Relaxed structures: Fm-3m Pt(111) on R-3m Bi3Se4(0001)

7 cells of Pt(111) on 3 of Bi3Se4(0001), with [2-31] along [10-10]; the film is strained by +1.8% and +1.8% in the plane and −2.2% along its normal. The learned potential PET-MAD placed the film on the substrate, for up to three pairs of terminations. DFT then relaxed up to 6 Å on each side of the interface, with the rest of the substrate held and the rest of the film rigid, and the same atoms of each slab alone.

The strained slab of Fm-3m Pt(111) alone (Pt42), relaxed in r2SCAN+rVV10:
42
Lattice="0 7.4947 0 -6.4906 -3.7473 0 0 0 25.6" pbc="T T F"
Pt -6.209 -0.394 7.287
Pt -3.427 0.142 7.287
Pt -0.645 0.677 7.287
Pt -5.281 2.283 7.287
Pt -2.5 2.818 7.287
Pt -4.354 4.96 7.287
Pt -1.572 5.495 7.287
Pt -5.903 -2 9.526
Pt -3.121 -1.465 9.526
Pt -4.975 0.677 9.526
Pt -2.194 1.212 9.526
Pt -4.048 3.353 9.526
Pt -1.266 3.889 9.526
Pt -0.339 6.565 9.526
Pt -4.664 -0.928 11.714
Pt -1.882 -0.392 11.714
Pt -3.736 1.749 11.714
Pt -0.955 2.284 11.714
Pt -5.591 3.89 11.714
Pt -2.809 4.426 11.714
Pt -0.028 4.961 11.714
Pt -6.209 -0.394 13.899
Pt -3.428 0.141 13.899
Pt -0.646 0.676 13.899
Pt -5.282 2.283 13.899
Pt -2.501 2.818 13.899
Pt -4.355 4.959 13.899
Pt -1.573 5.494 13.899
Pt -5.903 -2.001 16.097
Pt -3.122 -1.466 16.097
Pt -4.976 0.676 16.097
Pt -2.195 1.211 16.097
Pt -4.049 3.352 16.097
Pt -1.267 3.888 16.097
Pt -0.34 6.564 16.097
Pt -4.673 -0.931 18.333
Pt -1.891 -0.396 18.333
Pt -3.745 1.746 18.333
Pt -0.964 2.281 18.333
Pt -5.6 3.887 18.333
Pt -2.818 4.422 18.333
Pt -0.036 4.958 18.333
